Relaxed structures from a DFT study of these cases:
- bis(ethylcyclopentadienyl)ruthenium adsorbed on a full inhibitor layer of acetic acid (bound by AcOH + OH* → C2H3O2* + H2O; 3.4 per nm²) on amorphous WO3 with 4.1 OH per nm² (a model of tungsten's native oxide)
- the reaction O-H* + Ru(EtCp)2 → O-Ru(EtCp)* + EtCpH (Ru(EtCp)2 = bis(ethylcyclopentadienyl)ruthenium) at a full inhibitor layer of acetic acid (bound by AcOH + OH* → C2H3O2* + H2O; 3.4 per nm²) on amorphous WO3 with 4.1 OH per nm² (a model of tungsten's native oxide)
- the reaction [C2H3O2]* + Ru(EtCp)2 → EtCp* + [C2H3O2]Ru(EtCp) (Ru(EtCp)2 = bis(ethylcyclopentadienyl)ruthenium) at a full inhibitor layer of acetic acid (bound by AcOH + OH* → C2H3O2* + H2O; 3.4 per nm²) on amorphous WO3 with 4.1 OH per nm² (a model of tungsten's native oxide)
- bis(ethylcyclopentadienyl)ruthenium adsorbed on a full inhibitor layer of acetic acid (bound by AcOH + OH* → C2H3O2* + H2O; 3.4 per nm²), less one molecule per cell, on amorphous WO3 with 4.1 OH per nm² (a model of tungsten's native oxide)
- the reaction O-H* + Ru(EtCp)2 → O-Ru(EtCp)* + EtCpH (Ru(EtCp)2 = bis(ethylcyclopentadienyl)ruthenium) at a full inhibitor layer of acetic acid (bound by AcOH + OH* → C2H3O2* + H2O; 3.4 per nm²), less one molecule per cell, on amorphous WO3 with 4.1 OH per nm² (a model of tungsten's native oxide)
- the reaction [C2H3O2]* + Ru(EtCp)2 → EtCp* + [C2H3O2]Ru(EtCp) (Ru(EtCp)2 = bis(ethylcyclopentadienyl)ruthenium) at a full inhibitor layer of acetic acid (bound by AcOH + OH* → C2H3O2* + H2O; 3.4 per nm²), less one molecule per cell, on amorphous WO3 with 4.1 OH per nm² (a model of tungsten's native oxide)

They can include metastable forms and reference structures, such as a clean host or a free molecule. Learned potentials proposed many of the starting structures, and made any amorphous part.

A slab (C24H34O80RuW24), relaxed in r2SCAN+rVV10 with the first 41 atoms held:
163
Lattice="13 0 0 -6.5 11.2583 0 0 0 30" pbc="T T F"
O 9.265 6.312 6
O 4.03 7.802 6.834
O 5.083 1.396 6.901
O 6.802 7.093 6.995
W 8.525 6.497 7.505
O 9.619 2.319 7.848
W 5.19 7.299 7.954
O -4.59 11.031 8.09
O 8.461 4.839 8.161
O -3.351 7.589 8.39
W 5.209 1.922 8.495
O -0.436 8.037 8.541
O 4.078 3.421 8.591
O 6.772 2.964 8.651
O 0 2.267 8.779
O 4.562 5.848 8.786
O 1.914 5.646 9.039
W 8.707 3.062 9.056
O 5.324 8.605 9.173
O 6.236 0.538 9.312
O -2.498 9.727 9.434
O 3.776 1.086 9.534
O 7.17 6.813 9.628
W -1.751 8.041 9.59
W 3.143 4.679 9.686
W -3.952 10.958 9.659
O -5.116 9.355 10.006
O -2.032 6.262 10.066
O 8.383 1.628 10.191
O 9.856 3.882 10.182
O 2.038 3.284 10.321
W 0.402 2.379 10.408
O 1.269 0.734 10.642
W 6.707 8.163 10.662
O -0.513 4.042 10.75
W 7.045 0.512 11.014
O 11.819 1.503 11.228
O 2.555 7.682 11.188
O 1.342 10.29 11.179
O 3.686 5.254 11.291
O -0.996 8.367 11.286
O 5.703 9.821 11.329
W -1.931 4.941 11.44
O 5.26 7.299 11.639
O 5.377 0.166 11.752
O -3.49 10.359 11.783
O 9.264 5.757 11.976
O 7.745 7.853 12.189
W 5.116 11.232 12.212
W 3.577 7.036 12.368
O 7.223 1.69 12.508
O -1.002 6.11 12.456
O 3.217 1.649 12.591
O 3.462 10.967 12.684
O 10.606 3.743 12.777
W 3.876 0.129 12.947
O 0.583 2.734 12.87
W -0.703 8.136 13.149
O 1.017 8.653 13.281
W 8.787 6.787 13.358
O -2.696 7.703 13.425
O 2.304 6.009 13.484
O 3.579 8.418 13.593
O -1.326 9.676 13.653
O 6.062 11.242 13.692
O 4.608 5.8 14.015
O 7.253 5.828 14.003
O 5.286 0.931 14.227
W 6.801 1.869 14.344
O 1.41 11.252 14.34
O 8.636 2.853 14.449
O 6.11 3.475 14.378
W 2.353 9.75 14.424
O 2.63 3.426 14.466
O 9.663 5.44 14.531
O -3.706 10.865 14.531
W 0.712 3.144 14.559
W 10.176 3.69 14.685
O -0.866 4.037 14.776
O 8.178 8.16 14.808
O 10.901 1.799 14.852
O -0.496 7.192 14.859
W 3.003 5.173 15.017
W 6.026 5.484 15.327
O 3.904 10.445 15.351
O 0.425 1.677 15.521
W -4.706 9.758 15.586
W 11.728 0.438 15.729
O 1.238 4.725 15.767
O 1.676 9.036 15.808
O 4.406 4.607 16.072
O 5.938 6.98 16.135
H -1.301 9.312 16.094
O 6.64 10.355 16.066
O 7.049 1.63 16.214
H 0.561 5.457 16.232
O 2.841 6.679 16.189
C -0.548 7.3 16.161
O 10.171 3.846 16.565
O 7.016 4.559 16.671
C -1.151 8.49 16.786
O -0.121 6.376 16.869
O -3.884 9.499 17.046
H 3.381 0.709 17.201
C 6.872 0.711 17.202
H -2.109 8.182 17.209
O -3.226 5.91 17.336
H 4.14 8.556 17.319
O 5.801 0.197 17.378
O 11.401 0.823 17.35
H 2.346 11.234 17.366
H 3.258 3.37 17.531
C -2.725 4.835 17.513
C 2.984 6.767 17.542
H -0.521 8.82 17.61
C 2.658 1.234 17.808
C 8.111 0.479 17.998
C 2.61 2.647 17.994
C 7.065 4.392 18.019
C 3.411 8.123 18.003
H 2.537 8.775 18.013
H 8.543 1.436 18.289
O 2.781 5.821 18.256
H -1.023 3.922 18.385
O 7.9 3.675 18.507
H 5.999 6.182 18.477
H 5.04 4.713 18.591
C 1.658 0.65 18.65
C -1.964 4.374 18.703
C 6.027 5.138 18.791
H -5.04 10.853 18.751
C 1.585 2.934 18.947
H 1.391 11.124 18.868
H 3.813 8.042 19.01
H 10.448 3.599 19.197
H 1.328 3.922 19.3
C 0.986 1.699 19.358
H -1.785 5.205 19.38
H 11.908 1.729 19.738
H 5.982 2.303 19.768
Ru 3.122 1.69 19.88
H 6.249 5.06 19.852
H -1.255 10.988 20.067
H 6.056 10.653 20.179
C -0.169 1.54 20.296
C 5.216 1.936 20.436
C 4.84 0.57 20.611
C 12.74 0.16 20.935
H -0.108 2.313 21.07
C 4.404 2.729 21.304
H 4.439 3.804 21.392
H -5.831 11.164 21.449
C 3.8 0.524 21.59
H 11.922 0.119 21.655
H -3.199 10.892 21.942
C 3.521 1.86 22.025
H 1.596 3.841 21.951
C 2.018 3.678 22.945
H 1.696 1.547 23.053
C 2.534 2.251 23.081
H 2.819 4.405 23.087
H 1.249 3.887 23.689
H 3.001 2.127 24.065

A slab (C24H34O80RuW24), relaxed in r2SCAN+rVV10 with the first 41 atoms held:
163
Lattice="13 0 0 -6.5 11.2583 0 0 0 30" pbc="T T F"
O 9.265 6.312 6
O 4.03 7.802 6.834
O 5.083 1.396 6.901
O 6.802 7.093 6.995
W 8.525 6.497 7.505
O 9.619 2.319 7.848
W 5.19 7.299 7.954
O -4.59 11.031 8.09
O 8.461 4.839 8.161
O -3.351 7.589 8.39
W 5.209 1.922 8.495
O -0.436 8.037 8.541
O 4.078 3.421 8.591
O 6.772 2.964 8.651
O 0 2.267 8.779
O 4.562 5.848 8.786
O 1.914 5.646 9.039
W 8.707 3.062 9.056
O 5.324 8.605 9.173
O 6.236 0.538 9.312
O -2.498 9.727 9.434
O 3.776 1.086 9.534
O 7.17 6.813 9.628
W -1.751 8.041 9.59
W 3.143 4.679 9.686
W -3.952 10.958 9.659
O -5.116 9.355 10.006
O -2.032 6.262 10.066
O 8.383 1.628 10.191
O 9.856 3.882 10.182
O 2.038 3.284 10.321
W 0.402 2.379 10.408
O 1.269 0.734 10.642
W 6.707 8.163 10.662
O -0.513 4.042 10.75
W 7.045 0.512 11.014
O 11.819 1.503 11.228
O 2.555 7.682 11.188
O 1.342 10.29 11.179
O 3.686 5.254 11.291
O -0.996 8.367 11.286
O 5.701 9.82 11.32
W -1.929 4.941 11.436
O 5.262 7.301 11.643
O 5.379 0.161 11.753
O -3.489 10.354 11.784
O 9.263 5.761 11.989
O 7.742 7.87 12.214
W 5.107 11.229 12.201
O -0.999 6.108 12.448
W 3.574 7.033 12.371
O 7.217 1.697 12.507
O 3.218 1.649 12.572
O 3.454 10.965 12.675
O 10.606 3.744 12.777
W 3.876 0.132 12.941
O 0.587 2.734 12.86
W -0.698 8.137 13.142
O 1.022 8.661 13.267
W 8.79 6.798 13.363
O -2.684 7.701 13.419
O 2.304 6.009 13.496
O 3.577 8.415 13.599
O -1.323 9.672 13.661
O 6.054 11.244 13.68
O 4.606 5.786 14.011
O 7.261 5.836 14.014
O 5.278 0.943 14.223
W 6.799 1.871 14.343
O 1.404 11.252 14.33
O 8.639 2.857 14.441
O 6.116 3.479 14.411
W 2.334 9.743 14.421
O 2.636 3.423 14.457
O 9.676 5.443 14.546
O -3.721 10.882 14.522
W 0.72 3.133 14.551
W 10.178 3.694 14.678
O 10.903 1.794 14.829
O -0.86 4.024 14.778
O -0.448 7.149 14.823
O 8.268 8.136 14.899
W 3.003 5.166 15.03
W 6.02 5.5 15.328
O 3.885 10.447 15.357
O 0.447 1.656 15.502
W -4.701 9.779 15.595
W 11.72 0.428 15.697
O 1.246 4.686 15.791
O 1.648 9.035 15.802
H -1.515 9.157 16.03
O 6.616 10.325 16.014
O 4.402 4.629 16.095
O 5.928 7.012 16.104
C -0.645 7.202 16.114
O 7.069 1.606 16.213
H 0.557 5.412 16.238
O 2.808 6.678 16.186
O 10.165 3.809 16.567
O 7.017 4.6 16.69
C -1.441 8.297 16.687
H 3.625 0.99 16.822
O -0.198 6.304 16.841
H -2.429 7.881 16.895
C 6.982 0.565 17.092
O -3.921 9.681 17.099
O -0.467 11.089 17.09
O 11.456 0.835 17.329
H 4.194 8.49 17.319
O -3.298 5.823 17.42
H 9.06 0.356 17.451
C 2.928 6.78 17.543
C 3.406 1.656 17.643
C 10.232 4.754 17.552
H -1.008 8.607 17.635
H 2.582 8.822 17.942
C 8.144 0.515 18.021
H 1.221 1.347 18.04
H 5.412 2.55 18.049
C 7.119 4.563 18.045
C 3.416 8.121 17.986
C 2.147 1.844 18.293
C 4.368 2.475 18.307
O 2.662 5.857 18.266
H -1.01 3.954 18.4
H 6.637 6.593 18.449
H 8.248 1.484 18.513
H 5.266 5.492 18.533
O 7.812 3.733 18.572
C -2.003 4.265 18.727
H 1.516 10.973 18.745
C 6.326 5.599 18.773
H 3.776 8.046 19.009
H 10.493 3.383 19.125
H -2.646 9.457 19.157
C 2.323 2.784 19.361
C 3.7 3.168 19.36
H -1.928 5.042 19.483
Ru 3.577 1.031 19.735
H -0.327 1.949 19.727
H 0.836 4.217 19.774
H 6.483 5.481 19.842
H 4.143 3.875 20.046
C -2.586 10.143 19.986
H -0.449 10.781 19.962
C 1.267 3.334 20.263
C -1.425 10.854 20.414
C 0.171 2.337 20.618
H 6.43 2.466 20.637
H -4.695 10.193 20.732
C -3.678 10.545 20.812
H 7.442 1.114 21.132
H 0.592 1.485 21.155
H -0.59 2.802 21.248
H 1.746 3.704 21.174
C 4.714 0.449 21.507
C 6.787 1.905 21.502
C 3.315 0.247 21.749
H 7.394 2.571 22.117
C 5.623 1.333 22.301
H 2.737 0.748 22.512
H 5.029 2.146 22.73
H 6.013 0.76 23.152

A slab (C10H16O80W24), relaxed in r2SCAN+rVV10 with the first 41 atoms held:
130
Lattice="13 0 0 -6.5 11.2583 0 0 0 27.5" pbc="T T F"
O 9.265 6.312 6
O 4.03 7.802 6.834
O 5.083 1.396 6.901
O 6.802 7.093 6.995
W 8.525 6.497 7.505
O 9.619 2.319 7.848
W 5.19 7.299 7.954
O -4.59 11.031 8.09
O 8.461 4.839 8.161
O -3.351 7.589 8.39
W 5.209 1.922 8.495
O -0.436 8.037 8.541
O 4.078 3.421 8.591
O 6.772 2.964 8.651
O 0 2.267 8.779
O 4.562 5.848 8.786
O 1.914 5.646 9.039
W 8.707 3.062 9.056
O 5.324 8.605 9.173
O 6.236 0.538 9.312
O -2.498 9.727 9.434
O 3.776 1.086 9.534
O 7.17 6.813 9.628
W -1.751 8.041 9.59
W 3.143 4.679 9.686
W -3.952 10.958 9.659
O -5.116 9.355 10.006
O -2.032 6.262 10.066
O 8.383 1.628 10.191
O 9.856 3.882 10.182
O 2.038 3.284 10.321
W 0.402 2.379 10.407
O 1.269 0.734 10.642
W 6.707 8.163 10.662
O -0.513 4.042 10.75
W 7.045 0.512 11.014
O 11.819 1.503 11.228
O 2.555 7.682 11.188
O 1.342 10.29 11.179
O 3.686 5.254 11.291
O -0.996 8.367 11.286
O 5.698 9.819 11.316
W -1.935 4.94 11.444
O 5.262 7.298 11.637
O 5.381 0.162 11.745
O -3.486 10.366 11.772
O 9.26 5.767 11.995
O 7.741 7.873 12.21
W 5.111 11.228 12.204
W 3.575 7.041 12.375
O 3.226 1.666 12.544
O 7.231 1.691 12.501
O -1.006 6.108 12.451
O 3.458 10.966 12.679
O 0.588 2.709 12.836
O 10.594 3.741 12.767
W 3.872 0.149 12.935
W -0.702 8.146 13.149
O 1.02 8.663 13.272
W 8.787 6.805 13.373
O -2.686 7.705 13.421
O 2.309 6.008 13.483
O 3.577 8.422 13.595
O -1.327 9.682 13.657
O 6.062 11.231 13.678
O 4.611 5.808 14.028
O 7.255 5.869 14.038
O 5.279 0.954 14.2
W 6.799 1.883 14.337
O 1.4 11.252 14.337
O 2.626 3.421 14.428
O 6.122 3.494 14.361
W 2.336 9.749 14.428
O 8.641 2.853 14.461
W 0.713 3.133 14.525
O 9.67 5.438 14.544
O -3.735 10.909 14.498
W 10.182 3.692 14.686
O -0.857 4.041 14.735
O 10.917 1.795 14.801
O -0.469 7.175 14.834
O 8.265 8.166 14.893
W 3.008 5.156 15.016
W 6.022 5.487 15.35
O 3.887 10.448 15.354
O 0.44 1.675 15.505
W -4.697 9.809 15.595
W 11.715 0.438 15.707
O 1.242 4.685 15.765
O 1.653 9.032 15.807
O 6.622 10.356 16.038
O 4.402 4.576 16.066
C -0.603 7.243 16.136
H -1.402 9.234 16.083
O 7.029 1.62 16.201
H 0.568 5.417 16.216
O 2.815 6.644 16.2
O 5.908 6.969 16.179
O 10.218 3.804 16.562
O 7.016 4.548 16.673
C -1.342 8.367 16.733
O -0.152 6.335 16.844
H -2.345 7.994 16.957
C 6.797 0.645 17.136
O -3.885 9.714 17.078
O 5.731 0.102 17.199
O 11.396 0.856 17.32
H 8.807 0.037 17.41
O -3.224 5.824 17.413
H 4.035 8.506 17.439
C -2.72 4.747 17.563
C 2.921 6.686 17.566
H -0.89 8.651 17.681
C 7.978 0.414 18.013
C 7.073 4.351 18.023
H 2.392 8.67 18.044
C 3.282 8.041 18.075
O 2.74 5.706 18.235
H 8.302 1.366 18.433
O 7.926 3.648 18.491
H -0.936 4.076 18.459
H 5.029 4.718 18.501
H 6.062 6.135 18.576
C -1.976 4.244 18.746
C 6.019 5.066 18.8
H 1.23 10.961 18.796
H 10.606 3.285 19.049
H 3.632 7.954 19.101
H -2.024 4.969 19.553
H 6.174 4.894 19.861

A slab (C24H34O80RuW24), relaxed in r2SCAN+rVV10 with the first 41 atoms held:
163
Lattice="13 0 0 -6.5 11.2583 0 0 0 30" pbc="T T F"
O 9.265 6.312 6
O 4.03 7.802 6.834
O 5.083 1.396 6.901
O 6.802 7.093 6.995
W 8.525 6.497 7.505
O 9.619 2.319 7.848
W 5.19 7.299 7.954
O -4.59 11.031 8.09
O 8.461 4.839 8.161
O -3.351 7.589 8.39
W 5.209 1.922 8.495
O -0.436 8.037 8.541
O 4.078 3.421 8.591
O 6.772 2.964 8.651
O 0 2.267 8.779
O 4.562 5.848 8.786
O 1.914 5.646 9.039
W 8.707 3.062 9.056
O 5.324 8.605 9.173
O 6.236 0.538 9.312
O -2.498 9.727 9.434
O 3.776 1.086 9.534
O 7.17 6.813 9.628
W -1.751 8.041 9.59
W 3.143 4.679 9.686
W -3.952 10.958 9.659
O -5.116 9.355 10.006
O -2.032 6.262 10.066
O 8.383 1.628 10.191
O 9.856 3.882 10.182
O 2.038 3.284 10.321
W 0.402 2.379 10.408
O 1.269 0.734 10.642
W 6.707 8.163 10.662
O -0.513 4.042 10.75
W 7.045 0.512 11.014
O 11.819 1.503 11.228
O 2.555 7.682 11.188
O 1.342 10.29 11.179
O 3.686 5.254 11.291
O -0.996 8.367 11.286
O 5.667 9.822 11.253
W -1.908 4.969 11.436
O 5.261 7.316 11.633
O 5.365 0.253 11.764
O -3.485 10.425 11.801
O 9.301 5.742 11.984
O 7.778 7.898 12.196
W 5.11 11.22 12.168
O -0.961 6.115 12.443
W 3.565 7.051 12.414
O 7.294 1.677 12.513
O 0.615 2.604 12.654
O 3.447 11.036 12.653
O 3.2 1.666 12.813
O 10.668 3.751 12.808
W 3.902 0.127 12.998
W -0.664 8.168 13.17
W 8.796 6.81 13.332
O 1.052 8.732 13.256
O -2.67 7.716 13.382
O 3.667 8.549 13.494
O -1.307 9.721 13.617
O 6.107 11.166 13.617
O 2.267 6.3 13.743
O 7.297 5.81 13.887
O 4.632 5.905 13.969
O 5.358 0.948 14.258
W 6.866 1.875 14.345
W 0.728 3.036 14.337
O 6.174 3.484 14.301
O 7.947 0.036 14.367
W 2.406 9.797 14.362
O 8.756 2.868 14.549
O 2.336 3.782 14.524
O 9.711 5.44 14.565
O -3.612 10.786 14.602
O 11.134 1.875 14.704
W 10.284 3.737 14.672
O -0.613 4.157 14.696
O -0.534 7.401 14.899
O 8.296 8.082 14.896
W 6.006 5.467 15.191
O 3.966 10.554 15.268
O 0.608 1.573 15.396
W 2.937 5.542 15.371
W 11.849 0.462 15.61
W -4.635 9.698 15.645
O 1.824 9.038 15.764
H -1.16 9.726 15.909
O 4.403 4.649 16.046
O 6.691 10.307 16.007
O 6.119 6.932 16.058
C -1.186 7.584 16.091
O 7.088 1.657 16.236
O 3.49 7.161 16.249
H 2.804 2.13 16.498
O 7.111 4.534 16.488
O 10.481 3.741 16.59
O 1.76 5.191 16.625
O -1.785 6.676 16.597
C -1.005 8.952 16.659
H 0.032 9.049 16.981
O 11.552 0.88 17.24
O -3.895 9.511 17.164
O 5.32 0.728 17.252
C 6.493 0.99 17.256
H 5.056 9.114 17.407
C 2.625 2.305 17.546
O -0.528 4.06 17.512
H 9.101 5.957 17.462
C 3.938 7.343 17.517
H -1.682 9.113 17.487
H 3.321 9.393 17.519
C -1.692 3.708 17.633
C 7.406 4.69 17.794
H 8.361 0.208 17.923
H 7.618 6.795 17.875
C 4.136 8.774 17.886
H 0.815 1.082 17.999
H 0.407 7.065 18.017
H 4.277 3.736 18.091
C 8.215 5.909 18.099
O 4.181 6.415 18.248
C 7.461 0.659 18.346
C 1.61 1.726 18.34
C 3.417 3.159 18.39
Ru 1.415 3.942 18.398
O 7.041 3.877 18.609
H 10.052 2.352 18.66
H -2.415 7.568 18.723
H 7.746 1.596 18.827
C 10.666 3.222 18.884
H 4.245 8.856 18.965
H 8.493 5.916 19.15
C 0.509 6.982 19.103
H 0.498 11.257 19.075
H 10.013 4.004 19.277
H 0.914 7.944 19.445
C 1.424 5.854 19.522
H -1.57 2.978 19.618
H 2.486 6.027 19.618
H -0.985 9.456 19.601
C 1.748 2.224 19.67
C 2.907 3.085 19.711
C -2.012 7.539 19.739
C -0.804 6.667 19.773
C -1.741 8.968 20.217
H -2.648 9.571 20.151
C 0.677 4.988 20.335
H 5.521 2.755 20.448
C -0.68 5.504 20.445
H -2.784 7.087 20.368
H 1.13 1.949 20.513
H 3.952 4.664 20.673
C 3.603 3.654 20.903
H -1.462 5.044 21.036
H 1.084 4.338 21.093
C 4.803 2.774 21.269
H -1.39 8.977 21.251
H 4.487 1.749 21.475
H 2.925 3.725 21.757
H 5.306 3.163 22.156

A slab (C17H24O80RuW24), relaxed in r2SCAN+rVV10 with the first 41 atoms held:
146
Lattice="13 0 0 -6.5 11.2583 0 0 0 30" pbc="T T F"
O 9.265 6.312 6
O 4.03 7.802 6.834
O 5.083 1.396 6.901
O 6.802 7.093 6.995
W 8.525 6.497 7.505
O 9.619 2.319 7.848
W 5.19 7.299 7.954
O -4.59 11.031 8.09
O 8.461 4.839 8.161
O -3.351 7.589 8.39
W 5.209 1.922 8.495
O -0.436 8.037 8.541
O 4.078 3.421 8.591
O 6.772 2.964 8.651
O 0 2.267 8.779
O 4.562 5.848 8.786
O 1.914 5.646 9.039
W 8.707 3.062 9.056
O 5.324 8.605 9.173
O 6.236 0.538 9.312
O -2.498 9.727 9.434
O 3.776 1.086 9.534
O 7.17 6.813 9.628
W -1.751 8.041 9.59
W 3.143 4.679 9.686
W -3.952 10.958 9.659
O -5.116 9.355 10.006
O -2.032 6.262 10.066
O 8.383 1.628 10.191
O 9.856 3.882 10.182
O 2.038 3.284 10.321
W 0.402 2.379 10.408
O 1.269 0.734 10.642
W 6.707 8.163 10.662
O -0.513 4.042 10.75
W 7.045 0.512 11.014
O 11.819 1.503 11.228
O 2.555 7.682 11.188
O 1.342 10.29 11.179
O 3.686 5.254 11.291
O -0.996 8.367 11.286
O 5.68 9.826 11.289
W -1.929 4.957 11.436
O 5.272 7.301 11.644
O 5.376 0.193 11.745
O -3.491 10.382 11.781
O 9.263 5.768 11.975
O 7.773 7.918 12.187
W 5.106 11.222 12.197
W 3.565 7.028 12.382
O 7.254 1.682 12.506
O -1.009 6.097 12.47
O 3.223 1.682 12.556
O 3.452 10.971 12.681
O 0.663 2.815 12.848
O 10.549 3.729 12.757
W 3.876 0.164 12.935
W -0.71 8.172 13.193
W 8.764 6.812 13.338
O 1.024 8.693 13.266
O -2.699 7.7 13.425
O 2.314 6 13.497
O 3.593 8.432 13.575
O -1.349 9.722 13.64
O 6.079 11.191 13.658
O 7.178 5.938 13.903
O 4.597 5.833 14.028
O 5.285 0.987 14.21
W 6.819 1.897 14.334
O 6.176 3.52 14.318
W 2.352 9.754 14.391
O 1.401 11.256 14.375
O 8.662 2.797 14.512
W 0.746 3.208 14.546
O 2.722 3.385 14.491
O 9.571 5.391 14.53
O -3.708 10.914 14.522
W 10.191 3.696 14.643
O -0.893 4.011 14.69
O 10.918 1.776 14.765
O -0.559 7.423 14.931
O 8.24 8.16 14.867
W 3.042 5.112 15.04
W 6.052 5.52 15.318
O 3.936 10.436 15.321
O 0.419 1.68 15.416
O 1.192 4.9 15.574
W -4.657 9.784 15.596
W 11.739 0.439 15.656
O 1.756 9.004 15.792
O 4.544 4.585 16.058
C -1.219 7.478 16.129
O 6.694 10.391 16.061
O 6.994 1.669 16.231
O 5.953 6.981 16.189
O 3 6.672 16.267
H -0.964 9.6 16.301
O 7.291 4.679 16.505
O -1.933 6.58 16.476
H 2.9 1.768 16.611
O 10.277 3.722 16.61
C -0.927 8.705 16.923
O -3.815 9.607 17.062
C 6.443 0.957 17.236
O 5.269 0.694 17.266
O 11.429 0.865 17.284
O -0.687 4.242 17.348
H 0.089 8.627 17.309
C 2.478 6.944 17.419
C 2.575 2.285 17.502
Ru 1.461 4.118 17.544
H 3.54 8.807 17.451
C -1.83 3.874 17.574
H 9.207 6.13 17.553
H -1.643 8.789 17.734
H 8.3 0.085 17.799
C 7.526 4.841 17.836
H 0.552 1.428 17.947
H 4.327 3.617 17.927
H 7.701 6.946 17.899
O 1.613 6.235 17.96
C 3.052 8.121 18.137
C 1.357 2.095 18.21
C 3.341 3.277 18.196
C 8.302 6.072 18.161
C 7.454 0.586 18.274
O 7.115 4.028 18.624
H 7.828 1.506 18.727
H 2.28 8.621 18.718
H 3.803 7.734 18.834
C 10.677 3.546 18.945
H 9.596 3.64 19.024
H 0.5 11.21 19.032
H 10.939 2.502 19.138
H 8.541 6.095 19.221
C 1.374 2.981 19.348
C 2.601 3.698 19.343
H -1.82 4.18 19.673
H 3.579 5.514 19.816
H 0.576 3.112 20.064
C 3.055 4.709 20.337
H 2.188 5.158 20.83
H 4.88 3.666 20.872
C 3.995 4.071 21.364
H 3.499 3.258 21.896
H 4.32 4.811 22.096

A slab (C10H16O80W24), relaxed in r2SCAN+rVV10 with the first 41 atoms held:
130
Lattice="13 0 0 -6.5 11.2583 0 0 0 27.5" pbc="T T F"
O 9.265 6.312 6
O 4.03 7.802 6.834
O 5.083 1.396 6.901
O 6.802 7.093 6.995
W 8.525 6.497 7.505
O 9.619 2.319 7.848
W 5.19 7.299 7.954
O -4.59 11.031 8.09
O 8.461 4.839 8.161
O -3.351 7.589 8.39
W 5.209 1.922 8.495
O -0.436 8.037 8.541
O 4.078 3.421 8.591
O 6.772 2.964 8.651
O 0 2.267 8.779
O 4.562 5.848 8.786
O 1.914 5.646 9.039
W 8.707 3.062 9.056
O 5.324 8.605 9.173
O 6.236 0.538 9.312
O -2.498 9.727 9.434
O 3.776 1.086 9.534
O 7.17 6.813 9.628
W -1.751 8.041 9.59
W 3.143 4.679 9.686
W -3.952 10.958 9.659
O -5.116 9.355 10.006
O -2.032 6.262 10.066
O 8.383 1.628 10.191
O 9.856 3.882 10.182
O 2.038 3.284 10.321
W 0.402 2.379 10.407
O 1.269 0.734 10.642
W 6.707 8.163 10.662
O -0.513 4.042 10.75
W 7.045 0.512 11.014
O 11.819 1.503 11.228
O 2.555 7.682 11.188
O 1.342 10.29 11.179
O 3.686 5.254 11.291
O -0.996 8.367 11.286
O 5.704 9.824 11.32
W -1.939 4.934 11.449
O 5.263 7.303 11.639
O 5.384 0.16 11.749
O -3.485 10.37 11.772
O 9.258 5.766 12.005
O 7.747 7.868 12.207
W 5.116 11.229 12.214
W 3.572 7.037 12.376
O 3.233 1.675 12.527
O 7.229 1.697 12.496
O -1.009 6.109 12.459
O 3.464 10.963 12.685
O 10.602 3.74 12.769
W 3.869 0.159 12.932
O 0.575 2.739 12.866
W -0.723 8.138 13.137
O 0.996 8.638 13.294
W 8.77 6.796 13.385
O 2.304 5.998 13.458
O -2.685 7.681 13.464
O 3.562 8.42 13.599
O -1.345 9.674 13.649
O 6.069 11.227 13.689
O 4.611 5.813 14.026
O 7.25 5.875 14.061
O 5.283 0.948 14.201
W 6.806 1.88 14.329
O 1.395 11.238 14.329
O 2.639 3.389 14.422
O 6.126 3.486 14.361
W 2.343 9.744 14.444
O 8.643 2.83 14.453
O -3.744 10.928 14.491
W 0.717 3.147 14.559
O 9.656 5.421 14.552
W 10.18 3.685 14.7
O 10.916 1.783 14.801
O -0.881 4.031 14.771
O -0.461 7.154 14.869
O 8.247 8.183 14.882
W 2.976 5.139 15.003
W 5.987 5.487 15.365
O 3.887 10.444 15.362
O 0.434 1.685 15.541
W -4.699 9.821 15.59
W 11.719 0.442 15.719
O 1.23 4.727 15.709
O 1.649 9.031 15.822
O 4.379 4.56 16.048
C -0.567 7.293 16.134
H -1.344 9.277 16.104
O 6.625 10.363 16.061
O 7.044 1.619 16.208
O 2.841 6.645 16.191
O 5.874 6.966 16.195
H 0.445 5.65 16.352
O 10.182 3.778 16.574
O 6.964 4.549 16.701
C -1.292 8.406 16.749
O -0.078 6.404 16.898
H -2.299 8.037 16.96
C 6.794 0.645 17.135
O -3.863 9.714 17.059
O 5.718 0.119 17.196
O 11.379 0.861 17.328
H 8.822 0.094 17.44
O -3.075 5.854 17.371
H 4.077 8.539 17.384
C 3.004 6.697 17.544
C -2.695 4.736 17.563
H -0.845 8.674 17.703
H 5.101 2.95 17.801
C 6.976 3.961 17.927
C 7.959 0.405 18.032
C 3.358 8.058 18.045
H 2.454 8.669 18.052
O 2.862 5.715 18.225
H 8.238 1.343 18.517
C 5.633 3.616 18.482
O 8.02 3.747 18.482
H -0.944 4.089 18.526
H 5.012 4.508 18.583
C -2.006 4.2 18.763
H 1.213 10.906 18.772
H 10.603 3.214 19.006
H 3.75 7.974 19.056
H 5.769 3.14 19.449
H -2.121 4.889 19.595

A molecule (C9H12O2Ru), relaxed in r2SCAN+rVV10:
24
C9H12O2Ru
C 0.69 -1.789 -3.373
C 0.725 -0.904 -2.156
O 1.695 -0.778 -1.443
O -0.429 -0.271 -1.945
H 0.437 -1.193 -4.252
H -0.098 -2.536 -3.26
H 1.65 -2.277 -3.515
Ru -1.013 0.892 -0.507
C -1.435 0.882 1.555
C -0.011 0.811 1.314
C 0.931 -0.268 1.728
C 0.316 -1.662 1.72
C 0.339 2.009 0.595
C -0.852 2.794 0.415
C -1.937 2.107 1.028
H -2.029 0.117 2.033
H 1.788 -0.245 1.053
H 1.301 -0.03 2.734
H -0.516 -1.744 2.422
H 1.06 -2.408 1.999
H -0.051 -1.905 0.722
H 1.327 2.252 0.232
H -0.92 3.728 -0.122
H -2.969 2.42 1.024

A molecule (C9H12O2Ru), relaxed in r2SCAN+rVV10:
24
C9H12O2Ru
C -1.853 -0.544 -4.011
C -1.411 -0.129 -2.648
O -0.46 0.703 -2.492
O -1.98 -0.612 -1.616
H -2.931 -0.408 -4.098
H -1.654 -1.609 -4.136
H -1.333 0.023 -4.778
Ru -0.677 0.532 -0.371
C -0.713 0.001 1.678
C 0.637 0.06 1.177
C 1.62 -1.06 1.173
C 2.419 -1.112 2.479
C 0.89 1.412 0.75
C -0.312 2.155 0.91
C -1.307 1.279 1.487
H -1.202 -0.881 2.063
H 1.089 -2.004 1.024
H 2.299 -0.939 0.325
H 2.969 -0.182 2.634
H 3.136 -1.933 2.462
H 1.757 -1.254 3.334
H 1.812 1.771 0.317
H -0.466 3.186 0.629
H -2.329 1.547 1.709
